Relaxed structures: Nb(110) on TiN(110) (rock salt structure)

The metal film is strained to fit the substrate, and the learned potential PET-MAD placed it. DFT then relaxed the substrate's upper half and the film's two nearest planes, with the rest of the film rigid.

The substrate's slab alone (42 N and 42 Ti atoms), relaxed in r2SCAN+rVV10:
84
Lattice="2.9876 8.4503 0 -8.9629 4.2251 0 0 0 27.5173" pbc="T T F"
N -7.469 4.226 5.5
N -4.482 4.226 5.5
N -1.494 4.226 5.5
N 1.494 4.226 5.5
N -4.482 8.451 5.5
N -1.494 8.451 5.5
N 1.494 8.451 5.5
Ti -4.482 2.112 5.639
Ti -1.494 2.112 5.639
Ti -7.469 6.337 5.639
Ti -4.482 6.337 5.639
Ti -1.494 6.337 5.639
Ti 1.494 6.337 5.639
Ti -4.482 10.562 5.639
Ti -0.001 0 6.859
N -2.988 2.112 6.949
N 0 2.112 6.949
Ti -5.976 4.225 6.859
Ti -2.988 4.225 6.859
Ti -0.001 4.225 6.859
N -5.975 6.338 6.949
N -2.988 6.338 6.949
N 0 6.338 6.949
Ti -5.976 8.45 6.859
Ti -2.989 8.45 6.859
Ti -0.001 8.45 6.859
N -5.975 10.563 6.949
N -2.988 10.563 6.949
Ti -4.481 2.113 8.447
Ti -1.494 2.113 8.447
N -7.469 4.225 8.447
N -4.481 4.225 8.447
N -1.494 4.225 8.447
N 1.494 4.225 8.447
Ti -7.469 6.338 8.447
Ti -4.481 6.338 8.447
Ti -1.494 6.338 8.447
Ti 1.494 6.338 8.447
N -4.481 8.45 8.447
N -1.494 8.45 8.447
N 1.494 8.45 8.447
Ti -4.481 10.563 8.447
N -2.988 2.112 9.946
N 0 2.112 9.946
N -5.975 6.338 9.946
N -2.988 6.338 9.946
N 0 6.338 9.946
N -5.975 10.563 9.946
N -2.988 10.563 9.946
Ti 0 0 9.975
Ti -5.975 4.225 9.975
Ti -2.987 4.225 9.975
Ti 0 4.225 9.975
Ti -5.975 8.45 9.975
Ti -2.987 8.45 9.975
Ti 0 8.45 9.975
Ti -4.482 2.112 11.544
Ti -1.494 2.112 11.544
N -7.47 4.224 11.46
N -4.482 4.224 11.46
N -1.494 4.225 11.46
N 1.493 4.225 11.46
Ti -7.469 6.337 11.544
Ti -4.482 6.337 11.544
Ti -1.494 6.337 11.544
Ti 1.493 6.337 11.544
N -4.482 8.45 11.46
N -1.494 8.45 11.46
N 1.493 8.45 11.46
Ti -4.482 10.562 11.544
Ti -5.976 4.224 12.769
Ti -2.988 4.224 12.769
Ti 0 4.224 12.769
Ti -5.976 8.45 12.769
Ti -2.988 8.45 12.769
Ti 0 8.45 12.769
Ti 2.987 8.449 12.769
N -2.988 2.112 12.903
N 0 2.112 12.903
N -5.975 6.337 12.903
N -2.988 6.337 12.903
N 0 6.337 12.903
N -5.975 10.563 12.903
N -2.988 10.562 12.903

The strained film alone (44 Nb atoms), relaxed in r2SCAN+rVV10:
44
Lattice="2.9876 8.4503 0 -8.9629 4.2251 0 0 0 27.5173" pbc="T T F"
Nb -1.814 1.706 15.37
Nb 0.631 3.243 15.37
Nb -3.987 3.627 15.37
Nb -1.542 5.163 15.37
Nb -6.16 5.547 15.37
Nb 0.902 6.7 15.37
Nb -3.715 7.084 15.37
Nb -1.271 8.62 15.37
Nb -5.888 9.004 15.37
Nb -3.444 10.541 15.37
Nb -5.616 12.461 15.37
Nb 0.494 1.512 17.519
Nb -1.679 3.432 17.519
Nb -6.296 3.817 17.519
Nb 0.765 4.969 17.519
Nb -3.852 5.353 17.519
Nb -1.408 6.889 17.519
Nb -6.025 7.274 17.519
Nb 1.037 8.426 17.519
Nb -3.58 8.81 17.519
Nb -1.136 10.346 17.519
Nb -5.753 10.731 17.519
Nb -1.813 1.702 19.806
Nb 0.632 3.239 19.806
Nb -3.986 3.623 19.806
Nb -1.541 5.159 19.806
Nb -6.159 5.543 19.806
Nb 0.903 6.696 19.806
Nb -3.714 7.08 19.806
Nb -1.27 8.616 19.806
Nb -5.887 9 19.806
Nb -3.443 10.537 19.806
Nb -5.615 12.457 19.806
Nb 0.496 1.51 22.136
Nb -1.677 3.431 22.136
Nb -6.294 3.815 22.136
Nb 0.767 4.967 22.136
Nb -3.85 5.351 22.136
Nb -1.406 6.888 22.136
Nb -6.023 7.272 22.136
Nb 1.039 8.424 22.136
Nb -3.578 8.808 22.136
Nb -1.134 10.345 22.136
Nb -5.751 10.729 22.136
